Relaxed point defects in ZnBeGe2N4 (I-4)

Each is one defect in a periodic cell, named by the atoms that it adds and removes. Nearby atoms may have rearranged, and its site needn't be the most stable one. Unless it was free, the lattice is the bulk crystal's, which may come from another functional.

Mo in place of one Ge atom (Be10Ge19MoN40Zn10, charge +1, atomic moments summing to 0.9 μB), loosely relaxed in r2SCAN:
80
Lattice="4.3516 0 8.6477 -8.7032 4.3516 0 -4.3516 -8.7032 0" pbc="T T T"
Zn -4.357 -4.356 0.006
Zn -13.045 -4.35 0.003
Zn -8.684 -4.346 0.002
Ge -6.533 -2.184 0.008
N -9.791 -3.161 1.146
N -3.264 -1.192 1.138
N -5.46 -7.517 1.156
N -7.596 -5.538 1.168
N -3.243 -5.535 1.152
N -5.458 -3.174 1.166
N -1.103 -3.181 1.154
N -7.597 -1.186 1.167
N -5.455 1.181 1.162
N -7.592 3.161 1.159
Be -4.367 -6.492 2.121
Ge -10.832 -4.369 2.117
Ge -2.225 0.015 2.114
Be -8.687 2.135 2.118
Ge -6.531 -4.35 2.165
Ge -2.177 -4.356 2.155
Be -8.701 -2.174 2.162
Be -4.359 -2.175 2.158
Ge -6.523 -0.005 2.16
Be -4.353 2.176 2.16
N -3.342 -7.635 3.099
N -1.013 -1.074 3.091
N -5.339 -5.425 3.159
N -7.709 -3.281 3.162
N -3.349 -3.274 3.156
N -9.706 -1.079 3.161
N -5.344 -1.071 3.162
N -7.712 1.072 3.156
N -3.357 1.076 3.163
N -5.345 3.276 3.167
Zn -6.528 -6.522 4.317
Zn -2.166 -6.529 4.333
Ge -8.695 -4.353 4.325
Ge -4.349 -4.346 4.319
Zn -6.524 -2.177 4.324
Zn -2.181 -2.178 4.328
Ge -8.699 -0.009 4.318
Ge -4.355 0 4.324
Mo -0.005 -0.003 4.324
Zn -6.526 2.169 4.316
N -7.624 -5.353 5.486
N -3.276 -5.346 5.477
N -9.773 -3.368 5.489
N -5.42 -3.365 5.484
N -1.07 -3.362 5.475
N -7.63 -0.994 5.482
N -3.28 -0.991 5.485
N -5.427 0.999 5.485
N 1.075 -1.009 5.553
N -1.077 1.006 5.557
Ge -4.337 -6.479 6.526
Be -6.53 -4.343 6.487
Be -2.174 -4.348 6.481
Ge -8.7 -2.172 6.481
Ge -4.352 -2.182 6.482
Ge -0.016 -2.225 6.528
Be -6.527 -0.006 6.483
Be -2.216 -0.019 6.524
Be 2.212 0.018 6.527
Ge -4.351 2.175 6.488
N -1.18 -5.451 7.476
N -5.538 -5.435 7.501
N 1.191 -3.268 7.497
N -7.524 -3.244 7.483
N -3.165 -3.248 7.479
N -5.529 -1.106 7.474
N -1.19 -1.114 7.486
N 3.18 -1.105 7.495
N -3.178 1.103 7.493
N 1.186 1.114 7.489
Ge -2.171 -6.512 8.645
Ge -6.522 -2.173 8.637
Ge 2.181 -2.184 8.645
Zn -4.351 -0.014 8.646
Zn -0.011 0.004 8.634
Ge -2.172 2.169 8.644

Pt in place of one Ge atom (Be10Ge19N40PtZn10, atomic moments summing to 1.6 μB), loosely relaxed in r2SCAN:
80
Lattice="4.3516 0 8.6477 -8.7032 4.3516 0 -4.3516 -8.7032 0" pbc="T T T"
Zn -4.339 -4.348 0.007
Ge -10.891 -2.174 0.003
Ge -6.528 -2.18 0.009
Zn -8.712 -0.006 0.005
Zn -0.003 0.002 0.002
Ge -6.564 2.187 -0.001
N -7.595 -5.548 1.144
N -5.457 1.196 1.137
N -5.438 -7.515 1.183
N -3.25 -5.539 1.176
N -9.818 -3.171 1.164
N -5.456 -3.175 1.164
N -1.109 -3.174 1.165
N -7.599 -1.183 1.165
N -3.241 -1.174 1.151
N -7.62 3.172 1.182
Ge -6.525 0.008 2.148
Be -4.357 2.181 2.147
Be -4.35 -6.523 2.182
Ge -6.523 -4.363 2.156
Ge -10.894 -4.347 2.17
Ge -2.182 -4.349 2.166
Be -8.704 -2.178 2.159
Be -4.351 -2.168 2.152
Be -0.009 -2.182 2.162
Ge -2.173 0.003 2.159
N -7.706 -3.286 3.144
N -3.363 -3.261 3.142
N -5.348 -1.065 3.146
N -0.999 -1.083 3.149
N -5.35 3.281 3.15
N -3.366 -7.625 3.188
N -5.342 -5.424 3.183
N -9.704 -1.068 3.167
N -7.705 1.075 3.15
N -3.358 1.073 3.157
Zn -2.185 -6.518 4.347
Ge -8.702 -4.352 4.307
Ge -4.351 -4.315 4.322
Zn -6.534 -2.168 4.305
Zn -2.177 -2.175 4.322
Ge -8.698 0.009 4.318
Ge -4.352 -0.008 4.317
Ge -0.004 -0.032 4.326
Zn -6.518 2.169 4.317
Zn -2.167 2.163 4.342
N -7.643 -5.347 5.471
N -3.167 -5.203 5.466
N -9.762 -3.36 5.471
N -5.447 -3.352 5.482
N -1.045 -3.332 5.482
N -7.631 -0.987 5.476
N -3.307 -1.021 5.483
N 1.09 -1 5.484
N -1.187 0.854 5.472
N -5.42 0.983 5.48
Pt -4.362 -6.519 6.492
Ge -0.011 -6.51 6.472
Be -6.589 -4.304 6.465
Be -2.14 -4.293 6.502
Ge -4.374 -2.184 6.492
Ge 0.015 -2.167 6.494
Be -2.218 -0.054 6.505
Be -6.53 0.002 6.483
Be 2.228 -0.038 6.465
Ge -4.342 2.16 6.475
N -1.172 -5.434 7.483
N -5.677 -5.328 7.506
N -7.554 -3.219 7.486
N -3.178 -3.237 7.495
N 1.189 -3.246 7.489
N -5.545 -1.104 7.489
N -1.182 -1.115 7.495
N 3.199 -1.126 7.482
N 1.321 0.992 7.502
N -3.178 1.089 7.489
Ge -2.138 -6.531 8.643
Zn -4.36 -4.36 8.64
Ge 2.186 -2.174 8.646
Zn 0.006 0.014 8.626

Pt in place of one Ge atom (Be10Ge19N40PtZn10, charge +2), loosely relaxed in r2SCAN:
80
Lattice="4.3516 0 8.6477 -8.7032 4.3516 0 -4.3516 -8.7032 0" pbc="T T T"
Zn -8.694 -4.34 0.001
Zn -4.363 -4.349 0.004
Ge -6.543 -2.18 0.007
N -3.264 -1.182 1.14
N -7.606 3.161 1.149
N -5.462 -7.507 1.151
N -7.604 -5.531 1.164
N -3.251 -5.535 1.16
N -9.815 -3.162 1.154
N -5.461 -3.165 1.159
N -1.109 -3.161 1.154
N -7.607 -1.178 1.161
N -5.458 1.186 1.159
Be -4.4 -6.472 2.118
Ge -10.833 -4.395 2.111
Ge -2.239 0.045 2.1
Be -8.659 2.124 2.107
Ge -6.539 -4.338 2.156
Ge -2.184 -4.348 2.155
Be -8.705 -2.168 2.159
Be -4.371 -2.168 2.155
Ge -6.526 -0.005 2.154
Be -4.357 2.181 2.155
N -3.329 -7.61 3.112
N -3.36 -3.268 3.149
N -1.043 -1.105 3.089
N -5.351 -5.414 3.156
N -7.718 -3.272 3.155
N -9.709 -1.07 3.153
N -5.348 -1.067 3.156
N -7.712 1.077 3.151
N -3.359 1.082 3.168
N -5.35 3.276 3.17
Zn -6.546 -6.492 4.309
Zn -2.158 -6.511 4.329
Ge -8.702 -4.339 4.319
Ge -4.36 -4.336 4.315
Zn -6.532 -2.171 4.318
Zn -2.205 -2.187 4.328
Ge -8.701 -0.003 4.313
Ge -4.362 -0.001 4.319
Pt -0.033 0.002 4.322
Zn -6.519 2.157 4.312
N -7.636 -5.34 5.483
N -3.28 -5.339 5.465
N -9.775 -3.35 5.481
N -5.429 -3.358 5.482
N -1.077 -3.353 5.465
N -7.633 -0.983 5.478
N -3.288 -0.991 5.482
N 1.1 -1.017 5.535
N -5.43 0.997 5.484
N -1.121 1.042 5.554
Ge -4.318 -6.463 6.529
Ge 0.004 -6.511 6.478
Be -6.538 -4.332 6.479
Be -2.18 -4.34 6.48
Ge -4.367 -2.178 6.483
Ge -0.041 -2.223 6.527
Be -6.535 -0.001 6.479
Be -2.231 -0.046 6.523
Be 2.22 0.066 6.519
Ge -4.359 2.183 6.476
N -5.544 -5.437 7.491
N -1.183 -5.439 7.47
N 1.184 -3.251 7.487
N -7.531 -3.24 7.48
N -3.176 -3.243 7.478
N -5.539 -1.096 7.48
N -1.196 -1.105 7.483
N 3.162 -1.093 7.474
N -3.178 1.112 7.481
N 1.187 1.12 7.485
Zn 0.002 -8.693 8.642
Ge -2.172 -6.495 8.641
Ge -6.535 -2.167 8.634
Ge 2.174 -2.169 8.637
Zn -4.355 -0.006 8.642
Zn -0.015 0.014 8.629
Ge -2.172 2.168 8.638

Pt in place of one Ge atom (Be10Ge19N40PtZn10, charge -2), loosely relaxed in r2SCAN:
80
Lattice="4.3516 0 8.6477 -8.7032 4.3516 0 -4.3516 -8.7032 0" pbc="T T T"
Zn -4.327 -4.354 0.01
Ge -10.896 -2.189 0.007
Ge -6.521 -2.193 0.017
Ge -2.15 -2.173 0.002
Zn -8.714 -0.016 0.01
Zn 0.002 -0.002 0.005
N -7.585 -5.564 1.124
N -3.234 -1.18 1.149
N -5.447 1.201 1.109
N -5.434 -7.506 1.18
N -3.244 -5.544 1.183
N -9.816 -3.18 1.165
N -5.45 -3.191 1.17
N -1.104 -3.186 1.172
N -7.59 -1.188 1.167
N -7.61 3.153 1.173
Be -4.338 -2.178 2.147
Ge -6.509 0.02 2.123
Be -4.343 2.169 2.125
Be -4.357 -6.535 2.193
Ge -10.905 -4.356 2.167
Ge -6.51 -4.398 2.153
Ge -2.184 -4.355 2.182
Be -8.707 -2.187 2.155
Ge -2.159 0.004 2.156
Be -8.7 2.173 2.156
N -7.696 -3.301 3.126
N -3.371 -3.27 3.144
N -5.345 -1.064 3.128
N -0.981 -1.082 3.146
N -7.692 1.069 3.138
N -5.343 3.272 3.132
N -3.367 -7.635 3.2
N -5.328 -5.434 3.196
N -9.693 -1.076 3.164
N -3.353 1.072 3.151
Ge -8.697 -4.363 4.289
Zn -6.531 -2.171 4.282
Zn -2.168 -2.179 4.313
Ge -8.696 0.013 4.309
Ge -4.336 -0.021 4.306
Zn -6.504 2.161 4.305
Zn -2.228 -6.505 4.398
Ge -4.325 -4.349 4.38
Ge -0.021 -0.014 4.38
Zn -2.112 2.135 4.4
N -9.735 -3.358 5.448
N -7.655 -5.36 5.452
N -3.082 -5.113 5.488
N -5.472 -3.347 5.471
N -1.005 -3.302 5.479
N -3.332 -1.062 5.48
N -7.624 -0.984 5.462
N 1.126 -1.015 5.475
N -1.253 0.753 5.503
N -5.41 0.964 5.47
Pt -4.349 -6.525 6.461
Ge -0.021 -6.495 6.463
Be -6.62 -4.301 6.464
Be -2.117 -4.26 6.493
Ge -4.389 -2.211 6.49
Ge 0.048 -2.152 6.496
Be -2.225 -0.1 6.503
Be 2.274 -0.052 6.466
Be -6.521 -0.006 6.48
Ge -4.317 2.131 6.469
N -1.157 -5.411 7.48
N -5.75 -5.266 7.465
N 1.209 -3.252 7.493
N -7.581 -3.199 7.481
N -3.18 -3.228 7.509
N -5.55 -1.116 7.493
N -1.169 -1.141 7.51
N 1.42 0.916 7.468
N -3.179 1.053 7.491
N -5.463 3.189 7.48
Ge -2.154 -6.56 8.58
Zn -4.375 -4.416 8.581
Zn 0.038 0.057 8.558
Ge -2.178 2.21 8.578

Pt in place of one Ge atom (Be10Ge19N40PtZn10, charge -4), loosely relaxed in r2SCAN:
80
Lattice="4.3516 0 8.6477 -8.7032 4.3516 0 -4.3516 -8.7032 0" pbc="T T T"
Zn -4.36 -4.357 0.005
Ge -10.905 -2.196 0.009
Ge -6.529 -2.186 0.005
Ge -2.161 -2.161 0.004
Zn -0.016 -0.002 0.035
N -5.474 -7.462 1.168
N -3.259 -5.533 1.173
N -9.829 -3.155 1.193
N -5.464 -3.178 1.174
N -1.11 -3.195 1.157
N -7.6 -1.192 1.169
N -3.245 -1.2 1.176
N -5.463 1.174 1.242
N -7.595 3.108 1.157
N -7.603 -5.525 1.261
Ge -10.917 -4.383 2.141
Ge -2.159 0.024 2.138
Be -8.694 2.178 2.14
Be -4.383 -6.535 2.176
Ge -6.512 -4.372 2.202
Ge -2.194 -4.352 2.176
Be -8.728 -2.175 2.165
Be -4.341 -2.182 2.157
Ge -6.533 0.001 2.171
Be -4.355 2.168 2.192
N -3.379 -3.263 3.132
N -0.983 -1.096 3.118
N -3.372 -7.648 3.165
N -5.322 -5.415 3.202
N -7.711 -3.263 3.16
N -9.699 -1.074 3.154
N -5.358 -1.091 3.159
N -7.725 1.055 3.166
N -3.364 1.061 3.164
N -5.365 3.279 3.164
Ge -8.713 -4.35 4.299
Ge -0.033 -4.343 4.326
Zn -6.548 -2.161 4.328
Zn -2.171 -2.172 4.294
Ge -4.333 -0.03 4.31
Zn -6.517 2.143 4.311
Zn -2.256 -6.536 4.376
Ge -4.31 -4.368 4.386
Ge -0.037 0.002 4.353
Zn -2.11 2.153 4.385
N -7.657 -5.351 5.448
N -3.122 -5.196 5.424
N -1.207 0.829 5.424
N -9.761 -3.362 5.456
N -5.464 -3.341 5.466
N -1.043 -3.306 5.487
N -3.32 -1.058 5.48
N -7.659 -0.978 5.487
N 1.107 -1.027 5.453
N -5.409 0.956 5.478
Ge -0.081 -6.485 6.491
Be -6.637 -4.274 6.469
Be -2.197 -4.323 6.466
Ge -4.388 -2.208 6.49
Ge 0.029 -2.149 6.486
Be 2.276 -0.093 6.462
Be -6.536 -0.003 6.49
Be -2.159 -0.034 6.458
Ge -4.286 2.118 6.478
Pt -4.344 -6.543 7.025
N -1.206 -5.394 7.486
N -7.623 -3.172 7.487
N -3.19 -3.224 7.504
N 1.192 -3.244 7.494
N -5.555 -1.115 7.495
N -1.178 -1.141 7.496
N -3.151 1.037 7.476
N -5.439 3.158 7.477
N -5.831 -5.108 7.558
N 1.491 0.733 7.564
Ge -2.344 -6.512 8.532
Ge -2.028 2.158 8.53
Zn -4.346 -4.421 8.614
Zn -4.346 -0.001 8.646
Zn -0.017 0.06 8.599

Pt in place of one Ge atom (Be10Ge19N40PtZn10, charge -3, atomic moments summing to 0.8 μB), loosely relaxed in r2SCAN:
80
Lattice="4.3516 0 8.6477 -8.7032 4.3516 0 -4.3516 -8.7032 0" pbc="T T T"
Zn -4.351 -4.355 0.008
Ge -10.904 -2.189 0.012
Ge -6.531 -2.188 0.008
Ge -2.162 -2.17 0.006
Zn -8.709 -0.007 0.005
Zn -0.014 -0.001 0.025
N -5.452 -7.484 1.187
N -7.595 -5.549 1.2
N -3.259 -5.538 1.181
N -9.827 -3.168 1.182
N -5.464 -3.182 1.172
N -1.112 -3.192 1.167
N -7.601 -1.19 1.168
N -3.244 -1.191 1.168
N -5.464 1.192 1.179
N -7.614 3.134 1.179
Ge -6.529 0.01 2.149
Be -4.373 -6.536 2.192
Ge -10.915 -4.367 2.163
Ge -6.517 -4.382 2.18
Ge -2.196 -4.353 2.18
Be -8.727 -2.18 2.164
Be -4.344 -2.18 2.156
Be -0.001 -2.172 2.155
Ge -2.162 0.013 2.156
Be -4.354 2.168 2.164
N -7.709 -3.28 3.147
N -3.382 -3.266 3.142
N -5.358 -1.076 3.146
N -0.986 -1.091 3.137
N -3.371 -7.641 3.187
N -5.334 -5.421 3.202
N -9.703 -1.076 3.161
N -7.714 1.06 3.157
N -3.366 1.068 3.159
N -5.358 3.273 3.153
Ge -8.71 -4.357 4.297
Ge -0.02 -4.343 4.321
Zn -6.543 -2.166 4.311
Zn -2.175 -2.174 4.308
Ge -4.338 -0.025 4.31
Zn -6.517 2.15 4.313
Zn -2.248 -6.524 4.391
Ge -4.327 -4.36 4.385
Ge -0.031 -0.003 4.37
Zn -2.115 2.147 4.394
N -7.659 -5.353 5.455
N -3.14 -5.186 5.451
N -9.756 -3.365 5.458
N -5.472 -3.342 5.475
N -1.039 -3.313 5.486
N -3.325 -1.052 5.484
N -7.648 -0.982 5.478
N 1.111 -1.024 5.468
N -1.208 0.82 5.453
N -5.413 0.96 5.477
Ge -0.058 -6.491 6.478
Be -6.639 -4.28 6.475
Be -2.186 -4.315 6.477
Ge -4.39 -2.205 6.492
Ge 0.028 -2.155 6.489
Be 2.275 -0.083 6.472
Be -6.535 -0.004 6.488
Be -2.175 -0.044 6.475
Ge -4.303 2.123 6.475
Pt -4.336 -6.53 6.902
N -1.192 -5.406 7.485
N -5.815 -5.166 7.537
N -7.612 -3.179 7.492
N -3.192 -3.227 7.506
N 1.193 -3.248 7.495
N -5.557 -1.113 7.496
N -1.176 -1.139 7.503
N 1.471 0.799 7.544
N -3.164 1.047 7.485
N -5.451 3.167 7.485
Ge -2.238 -6.545 8.57
Zn -4.358 -4.418 8.609
Zn 0.001 0.052 8.593
Ge -2.128 2.195 8.568

Pt in place of one Ge atom (Be10Ge19N40PtZn10, charge -1, atomic moments summing to 0.8 μB), loosely relaxed in r2SCAN:
80
Lattice="4.3516 0 8.6477 -8.7032 4.3516 0 -4.3516 -8.7032 0" pbc="T T T"
Zn -4.353 -8.696 0.004
Zn -4.33 -4.342 0.012
Ge -10.893 -2.177 0.007
Ge -6.525 -2.178 0.013
Ge -2.162 -2.165 0
Zn -8.715 -0.011 0.005
N -7.588 -5.54 1.139
N -3.245 -1.165 1.142
N -5.452 1.2 1.126
N -5.444 -7.5 1.171
N -3.248 -5.537 1.18
N -9.817 -3.172 1.164
N -5.456 -3.177 1.168
N -1.106 -3.174 1.16
N -7.597 -1.181 1.168
N -7.609 3.166 1.166
Be -4.348 -2.161 2.143
Ge -6.518 0.019 2.135
Ge -2.172 0.012 2.148
Be -8.704 2.176 2.148
Be -4.351 2.184 2.135
Be -4.355 -6.523 2.187
Ge -6.515 -4.371 2.164
Ge -10.901 -4.348 2.168
Ge -2.18 -4.344 2.166
Be -8.708 -2.178 2.158
N -7.703 -3.286 3.141
N -3.362 -3.247 3.127
N -5.349 -1.06 3.138
N -0.996 -1.085 3.127
N -7.698 1.079 3.142
N -5.347 3.284 3.143
N -3.375 -7.629 3.194
N -5.329 -5.421 3.197
N -9.699 -1.064 3.165
N -3.358 1.077 3.153
Ge -8.7 -4.352 4.304
Ge -4.314 -4.311 4.34
Zn -6.53 -2.168 4.299
Zn -2.172 -2.17 4.315
Ge -8.695 0.02 4.314
Ge -4.348 -0.009 4.313
Ge -0.037 -0.031 4.342
Zn -6.517 2.178 4.313
Zn -2.206 -6.502 4.367
Zn -2.147 2.149 4.367
N -7.649 -5.351 5.466
N -3.08 -5.11 5.47
N -5.455 -3.359 5.475
N -9.749 -3.348 5.463
N -1.008 -3.292 5.476
N -3.337 -1.052 5.478
N -7.626 -0.982 5.469
N 1.104 -0.984 5.479
N -1.265 0.768 5.482
N -5.423 0.981 5.474
Pt -4.356 -6.513 6.322
Ge -0.007 -6.501 6.472
Be -6.579 -4.326 6.468
Be -2.105 -4.253 6.49
Ge -4.387 -2.203 6.495
Ge 0.036 -2.141 6.498
Be -2.246 -0.089 6.494
Be -6.528 0.003 6.481
Be 2.227 -0.007 6.467
Ge -4.342 2.156 6.471
N -1.152 -5.412 7.481
N -5.669 -5.343 7.483
N -7.552 -3.219 7.484
N -3.173 -3.227 7.502
N 1.199 -3.24 7.49
N -5.55 -1.109 7.49
N -1.18 -1.118 7.503
N 1.327 1.016 7.476
N -3.194 1.075 7.487
N -5.499 3.23 7.479
Ge -2.153 -6.52 8.606
Zn -4.365 -4.383 8.606
Zn 0.021 0.051 8.585
Ge -2.189 2.187 8.606

Pt in place of one Ge atom (Be10Ge19N40PtZn10, charge +1, atomic moments summing to 0.8 μB), loosely relaxed in r2SCAN:
80
Lattice="4.3516 0 8.6477 -8.7032 4.3516 0 -4.3516 -8.7032 0" pbc="T T T"
Zn -4.358 -4.352 0.008
Zn -8.689 -4.347 0.002
Ge -6.542 -2.191 0.023
N -5.457 -7.503 1.137
N -9.795 -3.162 1.149
N -3.261 -1.192 1.142
N -7.589 3.152 1.135
N -7.6 -5.532 1.173
N -3.241 -5.534 1.15
N -5.46 -3.179 1.175
N -1.103 -3.181 1.152
N -7.601 -1.185 1.177
N -5.452 1.181 1.165
Be -4.375 -6.502 2.111
Ge -10.841 -4.386 2.103
Ge -2.214 0.035 2.094
Be -8.669 2.142 2.101
Ge -6.531 -4.354 2.178
Ge -2.177 -4.357 2.155
Be -8.703 -2.173 2.168
Be -4.359 -2.175 2.162
Ge -6.523 0 2.167
Be -4.353 2.177 2.165
N -3.34 -7.606 3.034
N -1.019 -1.102 3.021
N -5.343 -5.434 3.168
N -7.713 -3.281 3.167
N -3.35 -3.278 3.157
N -9.707 -1.075 3.165
N -5.342 -1.07 3.162
N -7.71 1.081 3.159
N -3.345 1.075 3.165
N -5.357 3.276 3.171
Zn -2.184 -6.547 4.308
Ge -8.703 -4.353 4.327
Ge -4.348 -4.352 4.319
Zn -6.525 -2.176 4.325
Zn -2.163 -2.164 4.301
Ge -8.701 -0.001 4.319
Ge -4.349 -0.002 4.321
Pt -0.011 -0.011 4.321
Zn -6.545 2.187 4.34
Zn -2.159 2.161 4.341
N -7.629 -5.354 5.484
N -3.274 -5.356 5.473
N -9.781 -3.362 5.485
N -5.419 -3.367 5.483
N -1.071 -3.348 5.472
N -7.631 -0.989 5.48
N -3.271 -0.998 5.478
N -5.424 0.996 5.481
N 1.105 -1.015 5.623
N -1.107 1.008 5.622
Ge -4.319 -6.49 6.536
Be -6.53 -4.344 6.482
Be -2.174 -4.345 6.476
Ge -8.703 -2.168 6.474
Ge -4.349 -2.183 6.476
Ge -0.031 -2.216 6.544
Be -6.528 -0.004 6.481
Be -2.207 -0.041 6.535
Be 2.205 0.036 6.54
Ge -4.352 2.172 6.485
N -5.535 -5.44 7.493
N -1.178 -5.439 7.47
N -3.169 -3.25 7.482
N 1.19 -3.267 7.496
N -7.524 -3.24 7.476
N -5.526 -1.106 7.472
N -1.2 -1.12 7.511
N 3.18 -1.106 7.493
N -3.177 1.098 7.489
N 1.195 1.119 7.508
Ge -2.168 -6.493 8.645
Zn -8.691 -4.345 8.645
Ge -6.523 -2.173 8.633
Ge 2.181 -2.183 8.644
Zn -4.349 -0.018 8.646
Zn -0.01 0.004 8.638
Ge -2.164 2.161 8.634

W in place of one Ge atom (Be10Ge19N40WZn10, charge +2), loosely relaxed in r2SCAN:
80
Lattice="4.3516 0 8.6477 -8.7032 4.3516 0 -4.3516 -8.7032 0" pbc="T T T"
Zn -8.677 -4.316 0.036
Zn -4.338 -4.341 0.007
Ge -6.53 -2.171 0.006
Zn -8.715 -0.01 0.003
Zn -4.38 -0.03 0.038
Ge -6.473 -6.486 0.05
Ge -6.581 2.135 0.052
N -3.238 -1.174 1.149
N -5.445 -7.529 1.168
N -7.601 -5.533 1.169
N -3.249 -5.539 1.163
N -9.812 -3.17 1.153
N -5.456 -3.165 1.159
N -1.105 -3.169 1.158
N -7.604 -1.184 1.164
N -5.459 1.177 1.172
N -7.614 3.172 1.171
Ge -2.176 -4.35 2.148
Be -4.341 -6.522 2.155
Ge -10.87 -4.355 2.152
Ge -6.536 -4.328 2.161
Be -8.706 -2.169 2.161
Be -4.358 -2.161 2.154
Be -0.012 -2.196 2.16
Ge -6.537 -0.013 2.178
Ge -2.179 -0.003 2.16
Be -4.359 2.178 2.172
N -3.348 -3.263 3.146
N -3.355 -7.631 3.152
N -5.35 -5.416 3.151
N -7.715 -3.27 3.162
N -9.71 -1.063 3.167
N -5.342 -1.074 3.163
N -1.003 -1.084 3.153
N -7.715 1.071 3.16
N -3.35 1.069 3.165
N -5.349 3.279 3.161
Zn -2.144 -6.553 4.286
Zn -6.558 -6.496 4.282
Ge 0 -4.35 4.325
Ge -8.704 -4.349 4.314
Ge -4.386 -4.292 4.265
Zn -6.536 -2.163 4.323
Zn -2.176 -2.174 4.331
Ge 0.036 -0.053 4.268
Ge -4.353 -0.002 4.323
Zn -6.521 2.16 4.319
N -7.63 -5.342 5.486
N -3.31 -5.337 5.468
N -9.78 -3.364 5.489
N -5.424 -3.363 5.489
N -1.069 -3.356 5.49
N -7.636 -0.992 5.486
N -3.285 -0.997 5.489
N 1.071 -0.992 5.487
N -5.421 0.988 5.486
N -1.044 0.986 5.464
Be 2.228 -0.064 6.442
W -4.358 -6.524 6.489
Be -6.583 -4.289 6.45
Be -2.116 -4.292 6.525
Ge -8.702 -2.171 6.479
Ge -4.359 -2.17 6.489
Ge 0.002 -2.179 6.49
Be -2.239 -0.052 6.522
Be -6.532 0.002 6.484
Ge -4.357 2.171 6.477
N -5.547 -5.476 7.505
N -1.181 -5.449 7.481
N -7.528 -3.241 7.482
N -3.169 -3.248 7.48
N 1.181 -3.244 7.484
N -5.538 -1.104 7.481
N -1.186 -1.096 7.479
N 3.173 -1.107 7.477
N -3.171 1.102 7.481
N 1.187 1.141 7.501
Ge -6.531 -2.17 8.644
Ge 2.181 -2.18 8.642
Zn -4.351 4.349 8.639

W in place of one Ge atom (Be10Ge19N40WZn10, atomic moments summing to 1.8 μB), loosely relaxed in r2SCAN:
80
Lattice="4.3516 0 8.6477 -8.7032 4.3516 0 -4.3516 -8.7032 0" pbc="T T T"
Ge -6.48 -6.531 0.03
Zn -8.709 -4.348 0.009
Zn -4.345 -4.346 0.005
Ge -10.887 -2.174 0.003
Ge -6.529 -2.174 0
Zn -4.354 0.003 0.003
Zn -0.001 -0.002 0.004
Ge -6.565 2.187 0.014
N -5.427 -7.523 1.197
N -7.593 -5.541 1.159
N -3.25 -5.536 1.171
N -9.817 -3.165 1.168
N -5.46 -3.169 1.159
N -1.106 -3.176 1.155
N -7.599 -1.184 1.162
N -3.242 -1.179 1.151
N -5.463 1.191 1.152
N -7.624 3.168 1.189
Be -4.355 -2.165 2.148
Be -4.344 -6.526 2.182
Ge -10.888 -4.351 2.165
Ge -6.529 -4.349 2.161
Ge -2.179 -4.347 2.158
Be -8.705 -2.171 2.16
Be -0.011 -2.186 2.159
Ge -6.531 0.004 2.155
Ge -2.174 -0.006 2.161
Be -4.359 2.18 2.155
N -3.359 -3.253 3.13
N -1.003 -1.1 3.14
N -3.36 -7.632 3.177
N -5.345 -5.415 3.169
N -7.711 -3.277 3.154
N -9.699 -1.063 3.159
N -5.351 -1.068 3.151
N -7.708 1.073 3.157
N -3.362 1.069 3.151
N -5.348 3.283 3.157
Zn -2.171 -6.523 4.32
Ge -8.701 -4.351 4.317
Ge -4.349 -4.308 4.298
Ge 0.002 -4.345 4.321
Zn -6.535 -2.168 4.317
Zn -2.179 -2.177 4.323
Ge -4.353 -0.006 4.316
Ge -0.011 -0.038 4.302
Zn -6.522 2.173 4.321
Zn -2.18 2.172 4.317
N -3.216 -5.247 5.44
N -1.141 0.904 5.446
N -7.636 -5.345 5.479
N -9.77 -3.361 5.481
N -5.438 -3.357 5.481
N -1.052 -3.338 5.484
N -7.636 -0.989 5.483
N -3.304 -1.015 5.482
N 1.082 -0.991 5.485
N -5.422 0.984 5.481
W -4.339 -6.53 6.485
Ge -0.012 -6.515 6.48
Be -6.568 -4.324 6.487
Be -2.151 -4.305 6.484
Ge -4.371 -2.184 6.489
Ge 0.01 -2.164 6.491
Be -6.532 0.001 6.484
Be -2.211 -0.03 6.479
Be 2.217 -0.03 6.487
Ge -4.343 2.161 6.475
N -5.624 -5.387 7.522
N -1.181 -5.441 7.487
N -7.547 -3.227 7.49
N -3.175 -3.242 7.488
N 1.184 -3.245 7.486
N -5.543 -1.105 7.486
N -1.184 -1.103 7.485
N 3.194 -1.123 7.482
N 1.282 1.043 7.531
N -3.173 1.092 7.484
Ge 2.183 -2.176 8.643
Zn -4.355 -0.006 8.645
